Relaxed surfaces of Ca2GaSi3 (Imm2)

Miller indices refer to the conventional cell with roughly a = 4.2 Å, b = 4.2 Å, c = 14.1 Å. A slab's termination, or an adsorbate's site, needn't be the most stable one. Unless it was free, the lattice is the bulk crystal's, which may come from another functional.

A (112) slab (10 Ca, 5 Ga and 15 Si atoms), relaxed in r2SCAN with the first 6 atoms held:
30
Lattice="5.9607 0 0 -0.0392 7.601 0 0 0 26.9203" pbc="T T F"
Ga 0.078 2.981 12.999
Si 4.529 6.768 12.993
Ca 1.588 0.22 13.442
Ca 3.059 4.084 13.469
Si 4.568 1.286 13.896
Si 0.078 5.16 13.927
Si 4.58 1.434 7.524
Ga 0.379 5.155 7.588
Ca 1.633 2.467 7.913
Ca 3.15 6.394 7.995
Si 4.619 3.62 8.386
Si 0.044 7.441 8.47
Si 1.574 0.33 10.243
Ga 3.019 4.133 10.178
Ca 4.554 1.386 10.702
Ca 0.052 5.25 10.79
Si 1.598 2.444 11.177
Si 3.027 6.302 11.156
Ga 3.058 1.832 15.723
Si 1.587 5.612 15.797
Ca 4.549 6.645 16.14
Ca 0.103 2.945 16.189
Si 1.615 0.146 16.678
Si 3.09 3.991 16.72
Ga 5.929 0.704 18.399
Si 4.648 4.504 18.471
Ca 1.582 5.545 18.949
Ca 3.074 1.753 18.971
Si 0.112 2.91 19.382
Si 4.519 6.638 19.421

A (011) slab (8 Ca, 4 Ga and 12 Si atoms), relaxed in r2SCAN with the first 10 atoms held:
24
Lattice="4.187 0 0 2.0935 7.3072 0 0 0 30.2239" pbc="T T F"
Si 4.187 6.367 12.232
Si 4.187 4.163 12.901
Ga 2.094 3.007 13.251
Si 2.094 0.741 13.939
Ca 2.094 5.887 14.594
Ca 4.187 2.475 15.63
Si 2.094 0.291 16.292
Si 4.187 5.394 16.961
Ga 2.094 4.239 17.311
Si 2.094 1.972 17.999
Ca 2.094 7.284 7.745
Si 4.187 5.224 8.157
Si 4.187 2.961 8.701
Ga 2.094 1.885 9.259
Si 4.187 6.854 9.907
Ca 2.094 4.685 10.527
Ca 4.187 1.268 11.602
Ca 2.094 7.098 18.615
Ca 4.187 3.622 19.663
Si 2.094 1.431 20.316
Ga 2.094 5.295 21.18
Si 4.187 6.549 21.177
Si 2.094 3.052 22.023
Ca 4.187 1.034 22.49

A (110) slab (20 Ca, 10 Ga and 30 Si atoms), relaxed in r2SCAN:
60
Lattice="5.9607 0 0 0 13.985 0 0 0 29.9204" pbc="T T F"
Ca 4.54 3.447 7.629
Si 1.651 4.604 7.614
Si 1.467 2.295 7.706
Si 3.003 1.134 9.043
Ca 3.091 6.973 8.974
Si 0.032 8.174 9.007
Ga 3.313 12.66 9.023
Ca 0.105 13.973 8.999
Ga 0.245 5.791 9.119
Si 1.53 9.274 10.399
Ca 4.554 10.37 10.448
Si 1.578 11.616 10.399
Si 4.517 2.282 10.497
Si 4.555 4.606 10.5
Ca 1.559 3.395 10.588
Si 3.022 8.159 11.933
Ga 5.933 12.736 11.885
Si 0.044 1.121 11.981
Ga 3.086 5.787 12.023
Ca 0.078 6.993 12.002
Ca 3.002 13.979 12.016
Si 4.516 9.273 13.411
Ca 1.535 10.412 13.439
Si 1.542 2.268 13.5
Ca 4.539 3.404 13.505
Si 1.59 4.572 13.501
Si 4.527 11.567 13.474
Si 0.088 8.149 14.932
Ca 0.055 13.974 14.944
Si 3.05 1.156 14.988
Ga 0.1 5.78 14.965
Ca 3.082 6.982 14.976
Ga 3.037 12.772 14.955
Si 4.571 4.575 16.446
Si 1.595 9.26 16.421
Ca 4.558 10.397 16.416
Si 1.547 11.565 16.419
Si 4.581 2.28 16.51
Ca 1.602 3.42 16.481
Ca 3.059 0 17.918
Ca 0.135 6.986 17.904
Si 3.093 8.114 17.939
Ga 0.051 12.779 17.898
Si 0.115 1.166 17.988
Ga 3.165 5.744 18.036
Ca 1.578 10.387 19.332
Si 4.581 9.274 19.424
Si 4.543 11.598 19.421
Si 1.607 2.281 19.521
Ca 4.544 3.377 19.473
Si 1.559 4.623 19.521
Ga 2.892 12.783 20.801
Si 3.105 1.182 20.913
Ga 5.785 5.668 20.897
Ca 3.032 6.981 20.922
Si 0.134 8.127 20.878
Ca 0.046 13.966 20.946
Si 1.67 9.288 22.214
Ca 4.558 10.44 22.292
Si 1.486 11.597 22.306

A (010) slab (10 Ca, 5 Ga and 15 Si atoms), relaxed in r2SCAN:
30
Lattice="4.187 0 0 0 13.985 0 0 0 23.5049" pbc="T T F"
Ga 2.094 1.213 7.554
Si 0 2.391 7.586
Si 0 4.715 7.567
Ca 2.094 6.783 7.588
Si 2.094 12.781 7.583
Ca 0 10.741 7.686
Ga 0 8.211 9.292
Ca 2.094 3.596 9.645
Ca 0 0.026 9.654
Si 0 5.837 9.672
Si 2.094 9.424 9.72
Si 2.094 11.743 9.685
Ga 2.094 1.245 11.752
Si 0 2.433 11.752
Si 0 4.72 11.752
Ca 2.094 7.056 11.752
Ca 0 10.538 11.752
Si 2.094 12.888 11.752
Si 0 5.837 13.833
Si 2.094 9.424 13.785
Si 2.094 11.743 13.82
Ca 0 0.026 13.851
Ca 2.094 3.596 13.86
Ga 0 8.211 14.213
Ca 0 10.741 15.819
Si 0 2.391 15.919
Si 0 4.715 15.938
Ca 2.094 6.783 15.917
Si 2.094 12.781 15.922
Ga 2.094 1.213 15.951
